Relaxed crystal structures

BaRh2Pb3 (P6/mmm), relaxed in r2SCAN:
{"group": "P6/mmm", "cell": {"a": 6.731, "c": 3.948}, "sites": [["Ba", "1a", 0, 0, 0], ["Rh", "2c", "1/3", "2/3", 0], ["Pb", "3g", 0.5, 0, 0.5]]}

BaPd4CuPb3 (Cmcm), relaxed in r2SCAN:
{"group": "Cmcm", "cell": {"a": 4.591, "b": 14.48, "c": 12.301}, "sites": [["Ba", "4c", 0, 0.7576, 0.25], ["Cu", "4a", 0, 0, 0], ["Pd", "8f", 0, 0.528, 0.1242], ["Pd", "8f", 0, 0.1593, 0.0811], ["Pb", "4c", 0, 0.0286, 0.25], ["Pb", "8f", 0, 0.3489, 0.0465]]}

BaPdAgPb2 (Cmce), no spin, relaxed in r2SCAN:
{"group": "Cmce", "cell": {"a": 6.987, "b": 6.99, "c": 22.356}, "sites": [["Ba", "8f", 0, 0.243, 0.1237], ["Ag", "8d", 0.2326, 0, 0], ["Pd", "8f", 0, 0.2428, 0.3099], ["Pb", "8e", 0.25, 0.4924, 0.25], ["Pb", "8f", 0, 0.2351, 0.4326]]}

LiBaPdPb2 (P4/nmm), relaxed in r2SCAN:
{"group": "P4/nmm", "origin": 2, "cell": {"a": 4.943, "c": 11.185}, "sites": [["Ba", "2c", 0.25, 0.25, 0.2494], ["Li", "2a", 0.75, 0.25, 0], ["Pb", "2b", 0.75, 0.25, 0.5], ["Pb", "2c", 0.25, 0.25, 0.8664], ["Pd", "2c", 0.25, 0.25, 0.6219]]}

BaAu2Pb2 (P4/nmm), no spin, relaxed in r2SCAN:
{"group": "P4/nmm", "origin": 2, "cell": {"a": 4.997, "c": 11.467}, "sites": [["Ba", "2c", 0.25, 0.25, 0.2369], ["Au", "2a", 0.75, 0.25, 0], ["Pb", "2b", 0.75, 0.25, 0.5], ["Pb", "2c", 0.25, 0.25, 0.8761], ["Au", "2c", 0.25, 0.25, 0.6313]]}

BaPdHgPb2 (P4/nmm), relaxed in r2SCAN:
{"group": "P4/nmm", "origin": 2, "cell": {"a": 5.007, "c": 11.412}, "sites": [["Ba", "2c", 0.25, 0.25, 0.2493], ["Hg", "2a", 0.75, 0.25, 0], ["Pb", "2b", 0.75, 0.25, 0.5], ["Pb", "2c", 0.25, 0.25, 0.8464], ["Pd", "2c", 0.25, 0.25, 0.6108]]}
